Relaxed surfaces of MnP2O5H4 (Cc)

Miller indices refer to the conventional cell with roughly a = 15.5 Å, b = 5.3 Å, c = 6.4 Å, beta = 84.5°. A slab's termination, or an adsorbate's site, needn't be the most stable one. Unless it was free, the lattice is the bulk crystal's, which may come from another functional.

A (100) slab (16 H, 4 Mn, 20 O and 8 P atoms), relaxed in r2SCAN+rVV10+U with the first 22 atoms held:
48
Lattice="5.3421 0 0 0 6.3852 0 0 0 28.2051" pbc="T T F"
O 4.58 0.115 11.239
O 0.762 3.308 11.239
O 2.206 0.754 11.923
O 3.136 3.947 11.923
P 3.659 0.584 12.349
P 1.683 3.776 12.349
H 3.926 2.733 12.575
H 1.416 5.925 12.575
O 4.23 1.883 13.017
O 1.112 5.076 13.017
H 1.627 2.878 13.418
H 3.715 6.071 13.418
H 0.985 0.922 14.787
H 4.357 4.115 14.787
H 3.842 2.08 15.541
H 1.5 5.273 15.541
P 0.965 0.119 15.946
P 4.377 3.312 15.946
O 0.464 3.139 16.389
O 4.878 6.331 16.389
O 1.939 0.708 16.965
O 3.403 3.901 16.965
H 3.598 2.767 7.166
H 1.744 5.961 7.166
H 4.141 0.71 7.791
H 1.201 3.903 7.79
P 3.62 1.919 8.293
P 1.722 5.112 8.292
O 2.21 1.71 8.769
O 3.132 4.903 8.769
O 4.63 2.467 9.289
O 0.712 5.66 9.288
Mn 0.847 1.292 10.308
Mn 4.495 4.485 10.308
Mn 1.817 2.726 17.951
Mn 3.525 5.919 17.951
O 3.431 1.556 18.884
O 1.911 4.748 18.884
O 0.462 2.176 19.563
O 4.88 5.368 19.563
P 4.355 2.008 20.004
P 0.987 5.201 20.004
H 1.261 0.955 20.271
H 4.081 4.148 20.271
O 1.552 0.1 20.697
O 3.79 3.293 20.697
H 4.301 1.086 21.045
H 1.042 4.278 21.045
